Relaxed structures: Pnma BiCuS2(001) on P21/c TaON(111)

2 cells of BiCuS2(001) on 1 of TaON(111), with [110] along [1-10]; the film is strained by −0.1% and −3.4% in the plane and +1.7% along its normal. The learned potential PET-MAD placed the film on the substrate, for up to three pairs of terminations. DFT then relaxed up to 6 Å on each side of the interface, with the rest of the substrate held and the rest of the film rigid, and the same atoms of each slab alone.

The interface (16 Bi, 16 Cu, 28 N, 28 O, 32 S and 28 Ta atoms), relaxed in r2SCAN+rVV10:
148
Lattice="7.0629 0 0 -2.9811 6.5724 0 0 0 61.44" pbc="T T F"
O 5.91 1.252 6.964
N 3.018 1.913 7.165
O -1.968 6.114 7.292
N 1.325 5.186 7.386
Ta 2.74 0.034 7.879
Ta 3.065 6.147 7.914
Ta 4.819 2.42 8.142
Ta 1.749 3.251 8.116
O -0.311 3.184 8.529
N 3.544 4.091 8.457
N 4.56 0.675 9.003
O 1.756 1.409 9.188
O -0.534 5.623 9.625
N 3.713 6.269 9.846
O 1.592 3.898 10.067
N 4.868 2.898 10.238
Ta -0.428 3.874 10.605
Ta 3.491 4.359 10.586
Ta 1.394 0.411 10.892
Ta 5.268 0.871 10.896
N -0.013 1.858 11.239
O 3.285 0.847 11.422
N -1.863 5.051 11.647
O 2.423 5.738 11.905
O 3.019 3.359 12.335
N 0.247 4.057 12.574
O 5.137 1.705 12.84
N 1.363 0.686 12.996
Ta -0.031 2.146 13.341
Ta 3.158 1.655 13.389
Ta 1.988 4.742 13.634
Ta -1.202 5.234 13.586
N 0.593 6.202 13.98
O 3.882 5.183 14.135
N 1.71 2.832 14.401
O -1.063 3.529 14.64
O -0.46 1.133 15.076
N 3.831 1.831 15.316
O -1.323 6.051 15.581
N 1.966 5.033 15.737
Ta 3.761 6.001 16.13
Ta 0.572 6.493 16.082
Ta 2.382 3.008 16.327
Ta 5.572 2.516 16.375
N 4.178 3.976 16.721
O 0.404 2.958 16.876
N 5.294 0.606 17.142
O 2.521 1.304 17.381
O 0.144 5.479 17.817
N -2.629 6.177 18.057
O 2.261 3.826 18.323
N 5.55 2.807 18.478
Ta 4.156 4.267 18.823
Ta 0.282 3.775 18.872
Ta 2.093 0.29 19.116
Ta 5.966 0.782 19.068
N 0.699 1.75 19.462
O 3.988 0.732 19.617
N -1.166 4.952 19.883
O 3.124 5.65 20.122
O 3.729 3.265 20.549
N 0.947 3.963 20.804
O 5.842 1.59 21.045
N 2.071 0.571 21.219
Ta 3.867 1.552 21.583
Ta 0.669 2.027 21.562
Ta 2.65 4.639 21.842
Ta -0.497 5.125 21.837
N 1.276 6.111 22.223
O 4.562 5.1 22.368
N 2.44 2.722 22.583
O -0.389 3.403 22.846
O 0.296 1.031 23.254
N 4.572 1.742 23.5
O -0.604 5.844 23.939
N 2.597 4.904 23.953
Ta 4.398 5.776 24.31
Ta 1.31 6.513 24.316
Ta 3.053 2.869 24.5
Ta -0.665 2.365 24.621
O 1.102 2.887 25.054
N 4.794 3.852 25.06
N 6.147 0.463 25.266
O 3.16 1.207 25.509
Cu 4.416 3.958 27.007
S 1.304 5.57 27.06
S -0.817 2.531 27.311
Cu 2.58 0.55 27.365
S -2.071 5.859 28.202
S 2.976 2.616 28.316
Bi 5.743 0.411 28.742
Bi 0.787 3.789 28.928
Bi 4.559 3.665 30.639
Bi 2.504 0.39 30.671
S 0.417 1.781 31.156
S 2.503 5.062 31.201
Cu 5.916 0.498 32.233
Cu 0.894 3.784 32.233
S 4.027 1.741 32.383
S -0.995 5.027 32.383
S 6.537 0.097 34.395
S 1.515 3.383 34.395
Cu 3.407 2.144 34.541
Cu -1.615 5.431 34.541
S 2.95 0.149 35.624
S 4.99 3.436 35.624
Bi 0.015 2.037 36.122
Bi 2.056 5.323 36.122
Bi 3.317 2.218 37.973
Bi -1.705 5.505 37.973
S 5.407 0.823 38.469
S 0.385 4.11 38.469
Cu -0.071 2.108 39.552
Cu 1.97 5.394 39.552
S 1.818 0.871 39.704
S 3.859 4.157 39.704
S -0.694 2.51 41.709
S 1.347 5.796 41.709
Cu 2.442 0.469 41.861
Cu 4.482 3.755 41.861
S 2.898 2.464 42.942
S -2.124 5.75 42.942
Bi 5.829 0.572 43.438
Bi 0.807 3.858 43.438
Bi 2.531 0.394 45.288
Bi 4.572 3.68 45.288
S 0.438 1.787 45.786
S 2.479 5.074 45.786
Cu 5.916 0.498 46.868
Cu 0.894 3.784 46.868
S 4.027 1.741 47.018
S -0.995 5.027 47.018
S 6.537 0.097 49.03
S 1.515 3.383 49.03
Cu 3.407 2.144 49.176
Cu -1.615 5.431 49.176
S 2.925 0.163 50.275
S 4.966 3.449 50.275
Bi -0.003 2.06 50.719
Bi 2.038 5.346 50.719
Bi 3.318 2.176 52.767
Bi -1.704 5.462 52.767
S 5.446 0.827 53.216
S 0.424 4.113 53.216
Cu 0.2 1.984 53.785
Cu 2.24 5.27 53.785
S 1.912 0.785 54.504
S 3.953 4.071 54.504

The strained slab of Pnma BiCuS2(001) alone (16 Bi, 16 Cu and 32 S atoms), relaxed in r2SCAN+rVV10:
64
Lattice="7.0629 0 0 -2.9811 6.5724 0 0 0 40.96" pbc="T T F"
S -0.612 2.415 6.69
S 1.429 5.701 6.69
Cu 2.676 0.326 7.38
Cu 4.717 3.612 7.379
S 2.918 2.448 7.966
S -2.104 5.734 7.966
Bi 5.811 0.525 8.421
Bi 0.789 3.811 8.421
Bi 2.497 0.411 10.468
Bi 4.538 3.697 10.468
S 0.399 1.791 10.89
S 2.44 5.077 10.89
Cu 5.908 0.487 12.008
Cu 0.886 3.773 12.008
S 4.019 1.73 12.158
S -1.003 5.016 12.158
S 6.529 0.086 14.171
S 1.507 3.372 14.171
Cu 3.399 2.133 14.317
Cu -1.623 5.419 14.317
S 2.942 0.138 15.4
S 4.983 3.424 15.4
Bi 0.007 2.025 15.898
Bi 2.048 5.312 15.898
Bi 3.309 2.207 17.749
Bi -1.713 5.493 17.749
S 5.4 0.812 18.244
S 0.378 4.098 18.244
Cu -0.079 2.096 19.327
Cu 1.962 5.383 19.327
S 1.81 0.859 19.479
S 3.851 4.146 19.479
S -0.702 2.499 21.484
S 1.339 5.785 21.484
Cu 2.434 0.458 21.637
Cu 4.474 3.744 21.637
S 2.89 2.453 22.718
S -2.132 5.739 22.718
Bi 5.821 0.56 23.213
Bi 0.799 3.846 23.213
Bi 2.524 0.383 25.063
Bi 4.564 3.669 25.063
S 0.43 1.776 25.562
S 2.471 5.062 25.562
Cu 5.908 0.487 26.643
Cu 0.886 3.773 26.643
S 4.019 1.73 26.793
S -1.003 5.016 26.793
S 6.529 0.086 28.805
S 1.507 3.372 28.805
Cu 3.399 2.133 28.952
Cu -1.623 5.419 28.952
S 2.917 0.152 30.05
S 4.958 3.438 30.05
Bi -0.011 2.049 30.494
Bi 2.03 5.335 30.494
Bi 3.31 2.164 32.542
Bi -1.712 5.451 32.542
S 5.438 0.815 32.991
S 0.416 4.102 32.991
Cu 0.192 1.972 33.561
Cu 2.232 5.259 33.561
S 1.904 0.774 34.279
S 3.945 4.06 34.279
